Relaxed structures: I4/mcm Mo5Si3(110) on P21/c PrCuS2(001)

3 cells of Mo5Si3(110) on 2 of PrCuS2(001), with [1-13] along [110]; the film is strained by −1.6% and −4.1% in the plane and +2.5% along its normal. The learned potential PET-MAD placed the film on the substrate, for up to three pairs of terminations. DFT then relaxed up to 6 Å on each side of the interface, with the rest of the substrate held and the rest of the film rigid, and the same atoms of each slab alone.

The interface (28 Cu, 60 Mo, 28 Pr, 56 S and 36 Si atoms), relaxed in r2SCAN+rVV10:
208
Lattice="6.5313 7.2203 0 -6.5313 7.2203 0 0 0 51.2" pbc="T T F"
S -3.903 5.125 6.697
S 2.629 5.125 6.697
Pr -4.597 7.472 8.034
Pr 1.934 7.472 8.034
Cu 0.99 4.702 8.238
Cu 0.99 11.923 8.238
S -0.669 6.454 8.3
S -0.669 13.675 8.3
S 0.265 2.618 8.475
S 0.265 9.838 8.475
Pr -2.193 4.123 8.674
Pr -2.193 11.343 8.674
Cu -0.878 1.13 9.788
Cu -0.878 8.35 9.788
S -3.101 8.898 9.947
S 3.43 8.898 9.947
S -4.268 5.592 10.13
S 2.264 5.592 10.13
Cu 0.004 6.055 10.513
Cu 0.004 13.275 10.513
Pr 1.393 3.195 11.432
Pr 1.393 10.415 11.432
S -1.216 4.441 11.662
S -1.216 11.661 11.662
S -0.12 0.831 12.011
S -0.12 8.052 12.011
Pr -2.721 6.864 12.168
Pr 3.811 6.864 12.168
Cu -1.349 2.469 13.127
Cu -1.349 9.689 13.127
S 1.792 5.236 13.527
S -3.582 9.204 13.513
S 2.95 9.204 13.513
S 1.792 12.457 13.527
Cu -0.441 4.751 13.912
Cu -0.441 11.972 13.912
Pr -5.595 7.597 14.864
Pr 0.936 7.597 14.864
S -1.681 6.391 15.049
S 4.85 6.391 15.049
S -0.583 2.781 15.388
S -0.583 10.001 15.388
Pr -3.201 3.987 15.573
Pr 3.331 3.987 15.573
Cu -1.823 8.362 16.524
Cu 4.708 8.362 16.524
S 1.317 5.594 16.924
S -4.056 8.846 16.91
S 2.475 8.846 16.91
S 1.317 12.815 16.924
Cu -0.915 6.079 17.309
Cu -0.915 13.299 17.309
Pr 0.462 3.233 18.261
Pr 0.462 10.454 18.261
S -2.156 4.439 18.446
S -2.156 11.66 18.446
S -1.057 8.05 18.785
S 5.474 8.05 18.785
Pr -3.675 6.843 18.97
Pr 2.857 6.843 18.97
Cu -2.297 9.689 19.922
Cu 4.234 9.689 19.922
S 0.843 5.236 20.321
S -4.53 9.204 20.307
S 2.001 9.204 20.307
S 0.843 12.457 20.321
Cu -1.389 4.751 20.706
Cu -1.389 11.972 20.706
Pr -0.012 0.377 21.658
Pr -0.012 7.597 21.658
S -2.63 6.391 21.843
S 3.901 6.391 21.843
S -1.531 2.781 22.182
S -1.531 10.001 22.182
Pr 2.382 3.987 22.367
Pr 2.382 11.207 22.367
Cu -2.771 8.362 23.319
Cu 3.76 8.362 23.319
S 0.369 5.594 23.718
S -5.004 8.846 23.704
S 1.527 8.846 23.704
S 0.369 12.815 23.718
Cu -1.864 6.079 24.103
Cu 4.668 6.079 24.103
S -3.097 4.437 25.146
Pr -0.526 10.443 25.061
Pr -0.477 3.243 25.165
S 3.43 4.508 25.194
S 4.544 8.01 25.512
S -1.97 7.99 25.565
Pr -4.61 6.802 25.77
Pr 1.906 6.836 25.759
Cu -3.539 9.645 25.799
Cu 3.089 9.617 26.506
S -0.154 12.531 27.124
S 1.223 2.034 27.176
S 0.948 9.102 27.152
Cu -2.318 4.962 27.304
S 0.008 5.318 27.264
S -2.158 2.942 28.28
Cu -1.957 11.997 28.315
S -3.574 6.373 28.494
Pr 5.644 7.735 28.465
Pr -0.939 7.465 28.764
S 3.156 6.411 28.886
Pr 1.271 11.135 29.081
Pr 1.653 4.034 29.279
S -1.882 10.064 29.421
Cu 3.462 9.518 30.089
Cu -4.742 6.378 30.439
S -5.085 8.647 30.643
S 1.425 8.608 30.611
Mo 3.6 7.202 31.506
Mo -0.462 9.78 31.641
Si -1.577 2.654 31.676
Mo -2.99 4.891 31.732
Si -1.727 7.219 31.656
Mo 6.083 7.297 31.724
Mo -2.999 9.723 31.662
Si -1.692 12.158 31.673
Mo -0.335 4.979 31.823
Mo 0.681 12.189 32.507
Mo 0.65 2.547 32.634
Mo 2.473 4.929 32.59
Mo 0.622 7.362 32.572
Mo 2.558 9.714 32.551
Mo -3.974 7.432 32.718
Si -3.901 4.943 34.041
Mo 4.85 6.141 34.029
Mo -1.684 6.181 34.036
Si 2.654 7.34 33.969
Mo -1.652 8.562 33.972
Mo 4.845 8.583 34.005
Si 0.552 9.812 34.017
Mo -1.668 10.993 34.031
Mo -1.686 3.742 34.064
Si 0.528 4.957 34.119
Si -6.019 7.342 34.064
Si -3.868 9.818 34.073
Mo 0.635 2.552 35.434
Mo 2.55 4.964 35.409
Mo -3.994 7.369 35.439
Mo 0.651 7.371 35.408
Mo 2.541 9.771 35.413
Mo 0.637 12.183 35.401
Si -1.667 7.387 36.339
Si -1.672 12.174 36.347
Si -1.682 2.534 36.354
Mo -2.971 4.962 36.483
Mo -0.404 4.965 36.495
Mo 3.558 7.369 36.462
Mo 6.132 7.371 36.488
Mo -2.959 9.767 36.484
Mo -0.391 9.769 36.466
Si 1.584 3.758 37.504
Si -4.947 6.165 37.504
Si 1.584 6.165 37.5
Si -4.947 8.572 37.5
Si 1.584 8.571 37.504
Si 1.584 10.979 37.5
Mo -0.391 2.552 38.538
Mo 3.561 4.96 38.541
Mo -2.97 7.367 38.541
Mo -0.391 7.365 38.538
Mo 3.561 9.774 38.541
Mo -0.391 12.179 38.538
Si -1.681 4.959 38.667
Si 4.85 7.366 38.667
Si -1.682 9.773 38.667
Mo -3.993 4.958 39.562
Mo 0.632 4.961 39.561
Mo -5.9 7.367 39.561
Mo 2.538 7.365 39.562
Mo -3.993 9.772 39.562
Mo 0.631 9.774 39.561
Si 0.54 2.558 40.974
Mo -1.683 3.762 40.974
Si 2.629 4.952 40.974
Mo -1.678 6.155 40.975
Mo 4.849 6.168 40.974
Si -3.902 7.359 40.974
Si 0.54 7.372 40.974
Mo -1.683 8.575 40.974
Mo 4.853 8.562 40.975
Si 2.629 9.766 40.974
Mo -1.678 10.969 40.975
Si 0.54 12.185 40.974
Mo -3.971 4.957 42.402
Mo 0.607 4.96 42.4
Mo -5.924 7.367 42.4
Mo 2.56 7.363 42.402
Mo -3.971 9.77 42.402
Mo 0.607 9.774 42.4
Mo -0.385 2.55 43.367
Si -1.683 4.957 43.443
Mo 3.546 4.953 43.371
Mo -2.985 7.36 43.371
Mo -0.385 7.364 43.367
Si 4.848 7.364 43.443
Si -1.683 9.771 43.443
Mo 3.546 9.767 43.371
Mo -0.385 12.177 43.367
Si 1.577 3.756 44.486
Si -4.954 6.162 44.486
Si 1.584 6.162 44.487
Si -4.947 8.569 44.487
Si 1.577 8.569 44.486
Si 1.584 10.976 44.487

The strained slab of I4/mcm Mo5Si3(110) alone (60 Mo and 36 Si atoms), relaxed in r2SCAN+rVV10:
96
Lattice="6.5313 7.2203 0 -6.5313 7.2203 0 0 0 25.92" pbc="T T F"
Si -1.691 2.574 6.455
Si -1.691 7.388 6.455
Si -1.691 12.201 6.455
Mo -2.977 4.981 6.712
Mo -0.404 4.981 6.712
Mo 3.554 7.388 6.712
Mo 6.128 7.388 6.712
Mo -2.977 9.794 6.712
Mo -0.404 9.795 6.712
Mo 0.657 2.574 7.506
Mo 2.492 4.981 7.506
Mo -4.039 7.388 7.506
Mo 0.657 7.388 7.506
Mo 2.492 9.795 7.506
Mo 0.657 12.201 7.506
Mo -1.691 3.756 8.945
Mo -1.691 6.206 8.945
Mo 4.84 6.163 8.945
Mo -1.691 8.57 8.945
Mo 4.84 8.613 8.945
Mo -1.691 11.02 8.945
Si -3.902 4.981 8.999
Si 0.52 4.982 8.999
Si -6.011 7.389 8.999
Si 2.629 7.388 8.999
Si -3.902 9.795 8.999
Si 0.52 9.795 8.999
Mo 0.612 2.575 10.335
Mo 2.537 4.981 10.335
Mo -3.994 7.388 10.335
Mo 0.612 7.389 10.335
Mo 2.537 9.795 10.335
Mo 0.612 12.202 10.335
Si -1.691 2.574 11.278
Si -1.691 7.388 11.278
Si -1.691 12.202 11.278
Mo -2.982 4.982 11.411
Mo -0.399 4.981 11.412
Mo 3.55 7.388 11.411
Mo 6.132 7.388 11.412
Mo -2.982 9.795 11.411
Mo -0.399 9.794 11.412
Si 1.575 3.778 12.433
Si -4.956 6.185 12.433
Si 1.575 6.186 12.429
Si -4.956 8.593 12.429
Si 1.575 8.592 12.433
Si 1.575 11 12.429
Mo -0.4 2.573 13.467
Mo 3.552 4.981 13.47
Mo -2.98 7.387 13.47
Mo -0.4 7.386 13.467
Mo 3.552 9.794 13.47
Mo -0.4 12.2 13.467
Si -1.691 4.98 13.596
Si 4.841 7.387 13.596
Si -1.691 9.794 13.596
Mo -4.002 4.979 14.491
Mo 0.622 4.981 14.49
Mo -5.909 7.388 14.49
Mo 2.529 7.386 14.491
Mo -4.002 9.792 14.491
Mo 0.622 9.795 14.49
Si 0.531 2.579 15.903
Mo -1.692 3.782 15.903
Si 2.62 4.973 15.903
Mo -1.688 6.176 15.904
Mo 4.84 6.189 15.903
Si -3.911 7.38 15.903
Si 0.531 7.392 15.903
Mo -1.692 8.596 15.903
Mo 4.844 8.583 15.904
Si 2.62 9.787 15.903
Mo -1.688 10.989 15.904
Si 0.531 12.206 15.903
Mo -3.981 4.977 17.331
Mo 0.598 4.981 17.328
Mo -5.933 7.388 17.328
Mo 2.551 7.384 17.331
Mo -3.981 9.791 17.331
Mo 0.598 9.794 17.328
Mo -0.394 2.571 18.296
Mo 3.537 4.974 18.3
Mo -2.994 7.381 18.3
Mo -0.394 7.384 18.296
Mo 3.537 9.787 18.3
Mo -0.394 12.198 18.296
Si -1.692 4.978 18.372
Si 4.839 7.385 18.372
Si -1.692 9.791 18.372
Si 1.568 3.776 19.415
Si -4.963 6.183 19.415
Si 1.575 6.183 19.416
Si -4.956 8.59 19.416
Si 1.568 8.59 19.415
Si 1.575 10.996 19.416

The interface (28 Cu, 60 Mo, 28 Pr, 56 S and 36 Si atoms), relaxed in r2SCAN+rVV10:
208
Lattice="6.5313 7.2203 0 -6.5313 7.2203 0 0 0 51.84" pbc="T T F"
S -3.903 5.125 6.756
S 2.629 5.125 6.756
Pr -4.597 7.472 8.093
Pr 1.934 7.472 8.093
Cu 0.99 4.702 8.297
Cu 0.99 11.923 8.297
S -0.669 6.454 8.359
S -0.669 13.675 8.359
S 0.265 2.618 8.534
S 0.265 9.838 8.534
Pr -2.193 4.123 8.733
Pr -2.193 11.343 8.733
Cu -0.878 1.13 9.848
Cu -0.878 8.35 9.848
S -3.101 8.898 10.006
S 3.43 8.898 10.006
S -4.268 5.592 10.189
S 2.264 5.592 10.189
Cu 0.004 6.055 10.572
Cu 0.004 13.275 10.572
Pr 1.393 3.195 11.491
Pr 1.393 10.415 11.491
S -1.216 4.441 11.721
S -1.216 11.661 11.721
S -0.12 0.831 12.071
S -0.12 8.052 12.071
Pr -2.721 6.864 12.227
Pr 3.811 6.864 12.227
Cu -1.349 2.469 13.187
Cu -1.349 9.689 13.187
S 1.792 5.236 13.586
S -3.582 9.204 13.572
S 2.95 9.204 13.572
S 1.792 12.457 13.586
Cu -0.441 4.751 13.971
Cu -0.441 11.972 13.971
Pr -5.595 7.597 14.923
Pr 0.936 7.597 14.923
S -1.681 6.391 15.108
S 4.85 6.391 15.108
S -0.583 2.781 15.447
S -0.583 10.001 15.447
Pr -3.201 3.987 15.632
Pr 3.331 3.987 15.632
Cu -1.823 8.362 16.584
Cu 4.708 8.362 16.584
S 1.317 5.594 16.983
S -4.056 8.846 16.969
S 2.475 8.846 16.969
S 1.317 12.815 16.983
Cu -0.915 6.079 17.369
Cu -0.915 13.299 17.369
Pr 0.462 3.233 18.32
Pr 0.462 10.454 18.32
S -2.156 4.439 18.505
S -2.156 11.66 18.505
S -1.057 8.05 18.844
S 5.474 8.05 18.844
Pr -3.675 6.843 19.029
Pr 2.857 6.843 19.029
Cu -2.297 9.689 19.981
Cu 4.234 9.689 19.981
S 0.843 5.236 20.38
S -4.53 9.204 20.366
S 2.001 9.204 20.366
S 0.843 12.457 20.38
Cu -1.389 4.751 20.766
Cu -1.389 11.972 20.766
Pr -0.012 0.377 21.717
Pr -0.012 7.597 21.717
S -2.63 6.391 21.902
S 3.901 6.391 21.902
S -1.531 2.781 22.241
S -1.531 10.001 22.241
Pr 2.382 3.987 22.426
Pr 2.382 11.207 22.426
Cu -2.771 8.362 23.378
Cu 3.76 8.362 23.378
S 0.369 5.594 23.777
S -5.004 8.846 23.763
S 1.527 8.846 23.763
S 0.369 12.815 23.777
Cu -1.864 6.079 24.163
Cu 4.668 6.079 24.163
Pr -0.47 10.47 25.141
Pr -0.413 3.268 25.204
S 3.431 4.431 25.211
S -3.065 4.436 25.292
S -1.952 8.019 25.602
S 4.535 8.09 25.637
Pr -4.581 6.854 25.832
Pr 1.89 6.811 25.86
Cu 3.197 9.714 26.642
Cu -3.13 9.64 26.813
S 1.173 1.98 27.249
S 1.033 9.168 27.18
S -0.085 12.601 27.208
Cu 4.223 4.84 27.384
S -0.044 5.161 27.446
Cu -2.324 4.687 27.555
Pr 5.439 7.715 28.421
S 3.008 6.344 28.548
Pr -1.151 7.561 28.49
S -3.61 6.231 28.653
S -2.05 10.206 28.79
S 3.867 10.093 29.084
Pr 1.16 11.134 29.239
Pr 1.872 3.873 29.359
S 0.713 8.369 30.493
S 0.396 1.673 30.559
Cu -2.911 6.278 30.903
Cu 3.766 8.632 31.045
Si 3.893 6.247 31.148
Si -2.765 3.838 31.226
Si -2.765 8.676 31.272
Si 0.53 5.007 32.236
Si -5.982 7.283 32.242
Mo -0.805 7.465 32.273
Si 0.481 9.914 32.266
Mo -0.815 2.64 32.427
Mo 1.864 2.596 32.357
Mo 1.879 7.365 32.382
Mo -0.796 12.245 32.356
Mo 1.786 12.184 32.405
Mo 2.872 5.009 33.2
Mo -1.783 5.086 33.216
Mo -3.721 7.397 33.304
Mo 4.76 7.49 33.292
Mo 2.825 9.807 33.294
Mo -1.801 9.852 33.297
Mo 0.508 1.392 34.659
Mo 0.522 3.84 34.678
Si -3.77 5.029 34.717
Mo 0.53 6.21 34.654
Si -1.688 7.409 34.695
Si 2.749 7.398 34.743
Mo 0.529 8.648 34.658
Si -3.801 9.866 34.737
Mo 0.53 11.021 34.741
Si -1.701 12.241 34.712
Mo 0.511 13.459 34.73
Si -1.707 2.675 34.763
Mo -1.785 5.024 36.118
Mo 2.839 5.035 36.108
Mo -3.7 7.434 36.102
Mo 4.754 7.424 36.103
Mo -1.781 9.828 36.093
Mo 2.815 9.845 36.108
Si 0.527 5.033 37.011
Si -6.004 7.447 37.036
Si 0.517 9.819 37.041
Mo -0.769 2.615 37.153
Mo 1.813 2.621 37.152
Mo -0.769 7.429 37.153
Mo 1.813 7.435 37.152
Mo -0.769 12.242 37.153
Mo 1.813 12.248 37.152
Si -2.743 3.823 38.191
Si -2.743 6.231 38.186
Si 3.788 6.23 38.191
Si -2.743 8.637 38.191
Si 3.788 8.638 38.186
Si -2.743 11.045 38.186
Mo -0.767 5.026 39.227
Mo 1.813 5.024 39.225
Mo -4.718 7.431 39.225
Mo 5.765 7.432 39.227
Mo -0.767 9.839 39.227
Mo 1.813 9.838 39.225
Si 0.522 2.618 39.353
Si 0.522 7.432 39.353
Si 0.522 12.245 39.353
Mo -1.791 2.619 40.253
Mo -3.695 5.025 40.253
Mo -1.791 7.432 40.253
Mo 2.837 7.432 40.253
Mo -3.695 9.839 40.253
Mo -1.791 12.246 40.253
Si 2.738 4.991 41.647
Si -1.693 5.058 41.646
Si -3.793 7.398 41.647
Si 4.838 7.464 41.646
Si 2.738 9.804 41.647
Si -1.693 9.871 41.646
Mo 0.522 1.427 41.667
Mo 0.524 3.808 41.666
Mo 0.522 6.241 41.667
Mo 0.524 8.621 41.666
Mo 0.522 11.054 41.667
Mo 0.524 13.435 41.666
Mo -1.781 2.693 43.076
Mo -3.707 4.953 43.072
Mo 2.824 7.36 43.072
Mo -1.781 7.506 43.076
Mo -3.707 9.767 43.072
Mo -1.781 12.32 43.076
Mo -0.806 5.035 44.013
Mo 1.838 5.007 44.011
Mo -4.693 7.414 44.011
Mo 5.725 7.442 44.013
Mo -0.806 9.849 44.013
Mo 1.838 9.82 44.011
Si 0.52 2.616 44.114
Si 0.52 7.429 44.114
Si 0.52 12.243 44.114
Si -2.746 6.231 45.048
Si 3.785 8.637 45.048
Si -2.746 11.044 45.048

The strained slab of I4/mcm Mo5Si3(110) alone (60 Mo and 36 Si atoms), relaxed in r2SCAN+rVV10:
96
Lattice="6.5313 7.2203 0 -6.5313 7.2203 0 0 0 26.88" pbc="T T F"
Si -2.72 3.818 6.553
Si 3.811 6.225 6.553
Si -2.72 8.632 6.553
Si 0.545 5.022 7.454
Si -5.986 7.429 7.454
Si 0.545 9.835 7.454
Mo -0.797 2.631 7.635
Mo 1.888 2.6 7.635
Mo -0.797 7.445 7.635
Mo 1.888 7.413 7.635
Mo 1.888 12.227 7.635
Mo -0.797 12.259 7.635
Mo 2.881 4.932 8.524
Mo -1.791 5.113 8.525
Mo -3.65 7.338 8.524
Mo 4.74 7.52 8.525
Mo 2.881 9.745 8.524
Mo -1.791 9.926 8.525
Mo 0.547 1.387 9.926
Mo 0.543 3.844 9.926
Mo 0.547 6.2 9.926
Mo 0.543 8.657 9.926
Mo 0.547 11.014 9.926
Mo 0.543 13.471 9.926
Si -1.66 2.652 9.984
Si -3.782 4.986 9.984
Si 2.749 7.393 9.984
Si -1.66 7.465 9.984
Si -3.782 9.8 9.984
Si -1.66 12.279 9.984
Mo -1.765 5.024 11.341
Mo 2.855 5.021 11.341
Mo -3.677 7.428 11.341
Mo 4.766 7.43 11.341
Mo -1.765 9.837 11.341
Mo 2.855 9.834 11.341
Si 0.545 5.022 12.268
Si -5.987 7.429 12.268
Si 0.545 9.835 12.268
Mo -0.747 2.612 12.4
Mo 1.836 2.618 12.399
Mo -0.747 7.425 12.4
Mo 1.836 7.432 12.399
Mo -0.746 12.239 12.4
Mo 1.836 12.245 12.399
Si -2.72 3.82 13.438
Si -2.721 6.228 13.434
Si 3.811 6.227 13.438
Si -2.72 8.634 13.438
Si 3.811 8.635 13.434
Si -2.721 11.041 13.434
Mo -0.744 5.022 14.475
Mo 1.836 5.021 14.472
Mo -4.695 7.428 14.472
Mo 5.787 7.429 14.475
Mo -0.744 9.836 14.475
Mo 1.836 9.835 14.472
Si 0.545 2.615 14.601
Si 0.545 7.429 14.601
Si 0.545 12.242 14.601
Mo -1.768 2.616 15.5
Mo -3.672 5.022 15.501
Mo -1.768 7.429 15.5
Mo 2.86 7.429 15.501
Mo -3.672 9.836 15.501
Mo -1.768 12.243 15.5
Mo 0.545 1.424 16.914
Mo 0.547 3.804 16.913
Si 2.761 4.988 16.895
Si -1.67 5.054 16.893
Mo 0.545 6.238 16.914
Si -3.77 7.394 16.895
Si 4.861 7.461 16.893
Mo 0.547 8.618 16.913
Si 2.761 9.801 16.895
Si -1.67 9.868 16.893
Mo 0.545 11.051 16.914
Mo 0.547 13.432 16.913
Mo -1.758 2.69 18.323
Mo -3.684 4.95 18.32
Mo 2.847 7.357 18.32
Mo -1.758 7.503 18.323
Mo -3.684 9.764 18.32
Mo -1.758 12.316 18.323
Mo -0.783 5.032 19.261
Mo 1.861 5.004 19.258
Mo -4.671 7.41 19.258
Mo 5.748 7.439 19.261
Mo -0.783 9.845 19.261
Mo 1.861 9.817 19.258
Si 0.543 2.612 19.361
Si 0.543 7.426 19.361
Si 0.543 12.24 19.361
Si -2.723 6.228 20.296
Si 3.808 8.634 20.296
Si -2.723 11.041 20.296

The interface (28 Cu, 60 Mo, 28 Pr, 56 S and 36 Si atoms), relaxed in r2SCAN+rVV10:
208
Lattice="6.5313 7.2203 0 -6.5313 7.2203 0 0 0 51.2" pbc="T T F"
S -3.903 5.125 6.767
S 2.629 5.125 6.767
Pr -4.597 7.472 8.104
Pr 1.934 7.472 8.104
Cu 0.99 4.702 8.308
Cu 0.99 11.923 8.308
S -0.669 6.454 8.37
S -0.669 13.675 8.37
S 0.265 2.618 8.545
S 0.265 9.838 8.545
Pr -2.193 4.123 8.744
Pr -2.193 11.343 8.744
Cu -0.878 1.13 9.859
Cu -0.878 8.35 9.859
S -3.101 8.898 10.017
S 3.43 8.898 10.017
S -4.268 5.592 10.2
S 2.264 5.592 10.2
Cu 0.004 6.055 10.583
Cu 0.004 13.275 10.583
Pr 1.393 3.195 11.502
Pr 1.393 10.415 11.502
S -1.216 4.441 11.732
S -1.216 11.661 11.732
S -0.12 0.831 12.082
S -0.12 8.052 12.082
Pr -2.721 6.864 12.238
Pr 3.811 6.864 12.238
Cu -1.349 2.469 13.198
Cu -1.349 9.689 13.198
S 1.792 5.236 13.597
S -3.582 9.204 13.583
S 2.95 9.204 13.583
S 1.792 12.457 13.597
Cu -0.441 4.751 13.983
Cu -0.441 11.972 13.983
Pr -5.595 7.597 14.934
Pr 0.936 7.597 14.934
S -1.681 6.391 15.119
S 4.85 6.391 15.119
S -0.583 2.781 15.459
S -0.583 10.001 15.459
Pr -3.201 3.987 15.643
Pr 3.331 3.987 15.643
Cu -1.823 8.362 16.595
Cu 4.708 8.362 16.595
S 1.317 5.594 16.994
S -4.056 8.846 16.981
S 2.475 8.846 16.981
S 1.317 12.815 16.994
Cu -0.915 6.079 17.38
Cu -0.915 13.299 17.38
Pr 0.462 3.233 18.331
Pr 0.462 10.454 18.331
S -2.156 4.439 18.516
S -2.156 11.66 18.516
S -1.057 8.05 18.856
S 5.474 8.05 18.856
Pr -3.675 6.843 19.04
Pr 2.857 6.843 19.04
Cu -2.297 9.689 19.992
Cu 4.234 9.689 19.992
S 0.843 5.236 20.391
S -4.53 9.204 20.378
S 2.001 9.204 20.378
S 0.843 12.457 20.391
Cu -1.389 4.751 20.777
Cu -1.389 11.972 20.777
Pr -0.012 0.377 21.729
Pr -0.012 7.597 21.729
S -2.63 6.391 21.913
S 3.901 6.391 21.913
S -1.531 2.781 22.253
S -1.531 10.001 22.253
Pr 2.382 3.987 22.438
Pr 2.382 11.207 22.438
Cu -2.771 8.362 23.389
Cu 3.76 8.362 23.389
S 0.369 5.594 23.788
S -5.004 8.846 23.775
S 1.527 8.846 23.775
S 0.369 12.815 23.788
Cu -1.864 6.079 24.174
Cu 4.668 6.079 24.174
Pr -0.438 3.24 25.178
S -3.074 4.431 25.236
Pr -0.438 10.486 25.214
S 3.46 4.437 25.31
S -1.98 8.087 25.638
S 4.582 8.023 25.669
Pr 1.933 6.848 25.831
Pr -4.698 6.859 25.783
Cu 3.291 9.684 26.642
Cu -3.329 9.665 26.734
S 1.015 1.896 27.306
S 0.02 5.263 27.313
S 1.148 9.252 27.26
Cu -2.144 4.61 27.448
S -0.058 12.434 27.453
Cu 4.217 4.688 27.611
S -3.439 6.266 28.161
Pr -0.983 7.681 28.482
S 2.84 6.261 28.564
Pr 5.38 7.497 28.689
S -2.143 2.927 28.977
S -2.461 10.081 28.988
Pr 1.416 3.82 29.348
Pr 1.757 11.193 29.441
Cu -3.524 6.945 30.165
S 0.994 8.687 30.52
S -5.512 7.913 30.666
Cu 2.453 6.784 30.788
Si -2.168 3.251 31.376
Si -2.224 10.501 31.387
Si -2.169 5.634 31.517
Si 4.465 5.621 31.46
Si 4.354 8.076 31.539
Si -2.136 8.059 31.574
Mo -0.261 9.34 32.544
Mo 2.364 9.329 32.532
Si 1.065 2.147 32.573
Mo -0.233 4.423 32.61
Mo 2.354 4.465 32.606
Mo -4.163 6.852 32.646
Si 1.045 11.722 32.588
Mo -0.236 14.098 32.61
Si 1.014 6.768 32.691
Mo -1.244 2.079 33.596
Mo -3.171 4.457 33.613
Mo -1.256 6.858 33.607
Mo 3.371 6.867 33.561
Mo -3.173 9.308 33.578
Mo -1.252 11.688 33.632
Mo 1.054 3.256 35.02
Si -1.155 4.483 35.015
Si 3.258 4.479 35.016
Mo 1.053 5.681 35.032
Si -3.276 6.892 35.028
Si 5.371 6.87 35.008
Mo -5.487 8.099 34.998
Mo 1.048 8.073 34.99
Si -1.16 9.27 35.005
Si 3.252 9.266 34.996
Mo 1.05 10.492 34.976
Mo 1.052 12.879 34.996
Mo -1.272 2.063 36.398
Mo -3.167 4.46 36.419
Mo -1.274 6.876 36.419
Mo 3.368 6.877 36.403
Mo -3.169 9.285 36.407
Mo -1.27 11.681 36.427
Si 1.046 2.062 37.33
Si 1.046 6.876 37.33
Si 1.046 11.689 37.33
Mo -0.247 4.465 37.457
Mo 2.336 4.471 37.456
Mo -4.196 6.878 37.456
Mo -0.247 9.279 37.457
Mo 2.336 9.285 37.456
Mo -0.247 14.092 37.457
Si -2.221 3.268 38.491
Si -2.22 5.673 38.495
Si 4.311 5.674 38.491
Si -2.221 8.081 38.491
Si 4.311 8.08 38.495
Si -2.22 10.487 38.495
Mo -0.246 2.061 39.523
Mo -0.246 6.875 39.523
Mo 2.335 6.877 39.522
Mo -4.196 9.284 39.522
Mo -0.246 11.688 39.523
Mo 2.335 11.69 39.522
Si 1.045 4.47 39.624
Si -5.487 6.877 39.624
Si 1.045 9.284 39.624
Mo -1.266 4.467 40.562
Mo 3.355 4.471 40.562
Mo -3.176 6.878 40.562
Mo 5.265 6.874 40.562
Mo -1.266 9.28 40.562
Mo 3.355 9.285 40.562
Si -1.172 2.054 41.926
Si -3.269 4.478 41.928
Si -1.172 6.867 41.926
Si 3.262 6.885 41.928
Si -3.269 9.292 41.928
Si -1.172 11.681 41.926
Mo 1.043 3.284 41.961
Mo 1.048 5.654 41.962
Mo -5.483 8.061 41.962
Mo 1.043 8.098 41.961
Mo 1.048 10.467 41.962
Mo 1.043 12.911 41.961
Mo -1.271 4.465 43.375
Mo 3.358 4.471 43.375
Mo -3.174 6.878 43.375
Mo 5.261 6.871 43.375
Mo -1.271 9.278 43.375
Mo 3.358 9.285 43.375
Mo -0.215 2.059 44.209
Mo -0.215 6.872 44.209
Mo 2.298 6.872 44.209
Mo -4.233 9.278 44.209
Mo -0.215 11.686 44.209
Mo 2.298 11.685 44.209
Si 1.042 4.463 44.418
Si -5.49 6.869 44.418
Si 1.041 9.276 44.418

The strained slab of I4/mcm Mo5Si3(110) alone (60 Mo and 36 Si atoms), relaxed in r2SCAN+rVV10:
96
Lattice="6.5313 7.2203 0 -6.5313 7.2203 0 0 0 25.92" pbc="T T F"
Si -2.225 3.273 6.567
Si -2.225 5.679 6.567
Si 4.306 5.679 6.567
Si -2.225 8.086 6.567
Si 4.306 8.086 6.567
Si -2.225 10.493 6.567
Si 1.04 2.069 7.52
Si 1.04 6.882 7.52
Si 1.04 11.696 7.52
Mo -0.258 4.476 7.623
Mo 2.339 4.476 7.622
Mo -4.192 6.882 7.622
Mo -0.258 9.289 7.623
Mo 2.339 9.289 7.622
Mo -0.258 14.103 7.623
Mo -1.25 2.069 8.639
Mo -3.201 4.476 8.639
Mo -1.25 6.882 8.639
Mo 3.33 6.883 8.639
Mo -3.201 9.29 8.639
Mo -1.25 11.696 8.639
Mo 1.04 3.249 9.991
Si -1.157 4.475 10.012
Si 3.238 4.477 10.012
Mo 1.04 5.703 9.991
Si -3.293 6.884 10.012
Si 5.374 6.882 10.012
Mo -5.491 8.11 9.991
Mo 1.04 8.062 9.991
Si -1.157 9.288 10.012
Si 3.238 9.29 10.012
Mo 1.04 10.516 9.991
Mo 1.04 12.876 9.991
Mo -1.284 2.068 11.412
Mo -3.167 4.478 11.412
Mo -1.284 6.881 11.412
Mo 3.364 6.884 11.412
Mo -3.167 9.291 11.412
Mo -1.284 11.695 11.412
Si 1.041 2.069 12.327
Si 1.041 6.883 12.327
Si 1.041 11.696 12.327
Mo -0.252 4.472 12.455
Mo 2.331 4.478 12.454
Mo -4.2 6.885 12.454
Mo -0.252 9.286 12.455
Mo 2.331 9.292 12.454
Mo -0.252 14.099 12.455
Si -2.226 3.275 13.489
Si -2.225 5.681 13.493
Si 4.306 5.682 13.489
Si -2.226 8.088 13.489
Si 4.306 8.087 13.493
Si -2.225 10.494 13.493
Mo -0.251 2.069 14.52
Mo -0.251 6.882 14.52
Mo 2.33 6.884 14.52
Mo -4.201 9.291 14.52
Mo -0.251 11.696 14.52
Mo 2.33 11.698 14.52
Si 1.04 4.477 14.622
Si -5.492 6.884 14.622
Si 1.04 9.291 14.622
Mo -1.271 4.474 15.56
Mo 3.35 4.479 15.559
Mo -3.181 6.885 15.559
Mo 5.26 6.881 15.56
Mo -1.271 9.288 15.56
Mo 3.35 9.292 15.559
Si -1.177 2.061 16.924
Si -3.274 4.485 16.925
Si -1.177 6.875 16.924
Si 3.257 6.892 16.925
Si -3.275 9.299 16.925
Si -1.177 11.688 16.924
Mo 1.038 3.291 16.958
Mo 1.043 5.661 16.96
Mo -5.488 8.068 16.96
Mo 1.038 8.105 16.958
Mo 1.043 10.475 16.96
Mo 1.038 12.918 16.958
Mo -1.276 4.472 18.373
Mo 3.353 4.479 18.373
Mo -3.179 6.885 18.373
Mo 5.256 6.878 18.373
Mo -1.276 9.285 18.373
Mo 3.353 9.292 18.373
Mo -0.22 2.066 19.207
Mo -0.22 6.88 19.207
Mo 2.293 6.879 19.207
Mo -4.238 9.286 19.207
Mo -0.22 11.693 19.207
Mo 2.293 11.693 19.207
Si 1.036 4.47 19.415
Si -5.495 6.877 19.415
Si 1.036 9.283 19.415
